Relaxed structures: CsKPdO2

In CsKPdO2, every K atom was replaced by Li, Na or Ag. Each began in the structure of CsKPdO2, and the atoms and the lattice relaxed within its symmetry.

CsKPdO2 (C2/m), relaxed in PBEsol (our DFT code):
{"group": "C2/m", "cell": {"a": 9.741, "b": 6.115, "c": 6.369, "beta": 108.73}, "sites": [["Cs", "4i", 0.1864, 0.5, 0.3379], ["K", "4i", 0.1612, 0.5, 0.8272], ["O", "4g", 0, 0.2131, 0], ["O", "4h", 0, 0.2142, 0.5], ["Pd", "4i", 0.0018, 0, 0.249]]}

CsKPdO2 (C2/m), relaxed in LDA (VASP):
{"group": "C2/m", "cell": {"a": 9.572, "b": 6.028, "c": 6.308, "beta": 108.77}, "sites": [["Cs", "4i", 0.1854, 0.5, 0.3372], ["K", "4i", 0.1636, 0.5, 0.8282], ["O", "4g", 0, 0.2137, 0], ["O", "4h", 0, 0.2149, 0.5], ["Pd", "4i", 0.0017, 0, 0.2491]]}

CsKPdO2 (C2/m), relaxed in mBEEF (VASP):
{"group": "C2/m", "cell": {"a": 10.473, "b": 6.257, "c": 6.346, "beta": 106.34}, "sites": [["Cs", "4i", 0.2016, 0.5, 0.3305], ["K", "4i", 0.124, 0.5, 0.8013], ["O", "4g", 0, 0.2124, 0], ["O", "4h", 0, 0.2122, 0.5], ["Pd", "4i", 0.0025, 0, 0.248]]}

CsKPdO2 (C2/m), relaxed in HISS (our DFT code):
{"group": "C2/m", "cell": {"a": 10.171, "b": 6.16, "c": 6.262, "beta": 106.98}, "sites": [["Cs", "4i", 0.1958, 0.5, 0.3341], ["K", "4i", 0.1308, 0.5, 0.8079], ["O", "4g", 0, 0.2142, 0], ["O", "4h", 0, 0.2142, 0.5], ["Pd", "4i", 0.002, 0, 0.2482]]}

CsLiPdO2 (C2/m), unstable to distortion according to a learned potential, relaxed in mBEEF (VASP):
{"group": "C2/m", "cell": {"a": 12.477, "b": 5.61, "c": 5.81, "beta": 112.18}, "sites": [["Cs", "4i", 0.2321, 0.5, 0.2444], ["Li", "4i", 0.0076, 0.5, 0.7347], ["O", "4g", 0, 0.2533, 0], ["O", "4h", 0, 0.2509, 0.5], ["Pd", "4i", 0.0032, 0, 0.2503]]}

CsLiPdO2 (C2/m), unstable to distortion according to a learned potential, relaxed in HISS (our DFT code):
{"group": "C2/m", "cell": {"a": 12.116, "b": 5.611, "c": 5.809, "beta": 112.27}, "sites": [["Cs", "4i", 0.23, 0.5, 0.2495], ["Li", "4i", 0.0097, 0.5, 0.7299], ["O", "4g", 0, 0.249, 0], ["O", "4h", 0, 0.2471, 0.5], ["Pd", "4i", 0.0027, 0, 0.2496]]}

CsLiPdO2 (C2/m), unstable to distortion according to a learned potential, relaxed in HSE06 (our DFT code):
{"group": "C2/m", "cell": {"a": 12.232, "b": 5.622, "c": 5.828, "beta": 112.41}, "sites": [["Cs", "4i", 0.2319, 0.5, 0.2486], ["Li", "4i", 0.0089, 0.5, 0.7305], ["O", "4g", 0, 0.2504, 0], ["O", "4h", 0, 0.2483, 0.5], ["Pd", "4i", 0.003, 0, 0.2499]]}

CsNaPdO2 (C2/m), unstable to distortion according to a learned potential, relaxed in r2SCAN (our DFT code):
{"group": "C2/m", "cell": {"a": 10.968, "b": 5.942, "c": 6.051, "beta": 100.94}, "sites": [["Cs", "4i", 0.2224, 0.5, 0.2909], ["Na", "4i", 0.0544, 0.5, 0.7635], ["O", "4g", 0, 0.2322, 0], ["O", "4h", 0, 0.2304, 0.5], ["Pd", "4i", 0.0103, 0, 0.2513]]}

CsNaPdO2 (C2/m), unstable to distortion according to a learned potential, relaxed in mBEEF (VASP):
{"group": "C2/m", "cell": {"a": 11.654, "b": 5.976, "c": 6.068, "beta": 104.47}, "sites": [["Cs", "4i", 0.2318, 0.5, 0.2802], ["Na", "4i", 0.0344, 0.5, 0.7567], ["O", "4g", 0, 0.2298, 0], ["O", "4h", 0, 0.2262, 0.5], ["Pd", "4i", 0.007, 0, 0.2507]]}

CsNaPdO2 (C2/m), unstable to distortion according to a learned potential, relaxed in HISS (our DFT code):
{"group": "C2/m", "cell": {"a": 11.072, "b": 5.942, "c": 6.011, "beta": 103.24}, "sites": [["Cs", "4i", 0.2212, 0.5, 0.2954], ["Na", "4i", 0.0512, 0.5, 0.7638], ["O", "4g", 0, 0.2293, 0], ["O", "4h", 0, 0.2268, 0.5], ["Pd", "4i", 0.0066, 0, 0.2504]]}

CsNaPdO2 (C2/m), unstable to distortion according to a learned potential, relaxed in HSE06 (our DFT code):
{"group": "C2/m", "cell": {"a": 11.261, "b": 5.969, "c": 6.046, "beta": 104.08}, "sites": [["Cs", "4i", 0.2265, 0.5, 0.293], ["Na", "4i", 0.0465, 0.5, 0.7629], ["O", "4g", 0, 0.2291, 0], ["O", "4h", 0, 0.2264, 0.5], ["Pd", "4i", 0.0069, 0, 0.2505]]}

CsNaPdO2 (C2/m), unstable to distortion according to a learned potential, relaxed in LDA (SIESTA):
{"group": "C2/m", "cell": {"a": 10.367, "b": 5.802, "c": 5.997, "beta": 102.53}, "sites": [["Cs", "4i", 0.2161, 0.5, 0.3065], ["Na", "4i", 0.0722, 0.5, 0.7718], ["O", "4g", 0, 0.2335, 0], ["O", "4h", 0, 0.2321, 0.5], ["Pd", "4i", 0.0109, 0, 0.2515]]}

CsAgPdO2 (C2/m), unstable to distortion according to a learned potential, relaxed in mBEEF (VASP):
{"group": "C2/m", "cell": {"a": 9.556, "b": 6.416, "c": 6.243, "beta": 100.67}, "sites": [["Ag", "4i", 0.1536, 0.5, 0.1385], ["Cs", "4i", 0.1961, 0.5, 0.667], ["O", "4g", 0, 0.2142, 0], ["O", "4h", 0, 0.1953, 0.5], ["Pd", "4i", 0.0261, 0, 0.7548]]}

CsAgPdO2 (C2/m), held on the lattice of CsKPdO2, relaxed in PBEsol (our DFT code) (doubtful):
{"group": "C2/m", "cell": {"a": 9.741, "b": 6.115, "c": 6.369, "beta": 108.74}, "sites": [["Ag", "4i", 0.2459, 0, 0.0925], ["Cs", "4i", 0.1585, 0.5, 0.3434], ["O", "4g", 0, 0.2081, 0], ["O", "4h", 0, 0.2034, 0.5], ["Pd", "4i", 0.0024, 0, 0.2538]]}

CsAgPdO2 (C2/m), held on the lattice of CsKPdO2, relaxed in r2SCAN (our DFT code):
{"group": "C2/m", "cell": {"a": 9.963, "b": 6.173, "c": 6.381, "beta": 107.97}, "sites": [["Ag", "4i", 0.2387, 0, 0.0916], ["Cs", "4i", 0.1577, 0.5, 0.3426], ["O", "4g", 0, 0.2085, 0], ["O", "4h", 0, 0.2042, 0.5], ["Pd", "4i", 0.0017, 0, 0.2544]]}

CsAgPdO2 (C2/m), held on the lattice of CsKPdO2, relaxed in mBEEF (VASP):
{"group": "C2/m", "cell": {"a": 10.47, "b": 6.258, "c": 6.347, "beta": 106.35}, "sites": [["Ag", "4i", 0.2201, 0, 0.0818], ["Cs", "4i", 0.1495, 0.5, 0.3413], ["O", "4g", 0, 0.2044, 0], ["O", "4h", 0, 0.2003, 0.5], ["Pd", "4i", 0.0007, 0, 0.2555]]}

CsAgPdO2 (C2/m), held on the lattice of CsKPdO2, relaxed in HISS (our DFT code):
{"group": "C2/m", "cell": {"a": 10.168, "b": 6.159, "c": 6.262, "beta": 107.04}, "sites": [["Ag", "4i", 0.2303, 0, 0.0953], ["Cs", "4i", 0.1523, 0.5, 0.3388], ["O", "4g", 0, 0.2067, 0], ["O", "4h", 0, 0.205, 0.5], ["Pd", "4i", 0.0003, 0, 0.2554]]}

CsAgPdO2 (C2/m), held on the lattice of CsKPdO2, relaxed in HSE06 (our DFT code):
{"group": "C2/m", "cell": {"a": 10.235, "b": 6.184, "c": 6.31, "beta": 107.03}, "sites": [["Ag", "4i", 0.2279, 0, 0.0908], ["Cs", "4i", 0.1516, 0.5, 0.3397], ["O", "4g", 0, 0.2067, 0], ["O", "4h", 0, 0.2038, 0.5], ["Pd", "4i", 0.0007, 0, 0.2554]]}

CsAgPdO2 (C2/m), held on the lattice of CsKPdO2, relaxed in LDA (SIESTA):
{"group": "C2/m", "cell": {"a": 9.457, "b": 6.032, "c": 6.32, "beta": 109.14}, "sites": [["Ag", "4i", 0.24, 0.5, 0.9039], ["Cs", "4i", 0.1625, 0.5, 0.3467], ["O", "4g", 0, 0.2118, 0], ["O", "4h", 0, 0.206, 0.5], ["Pd", "4i", 0.0019, 0, 0.2518]]}
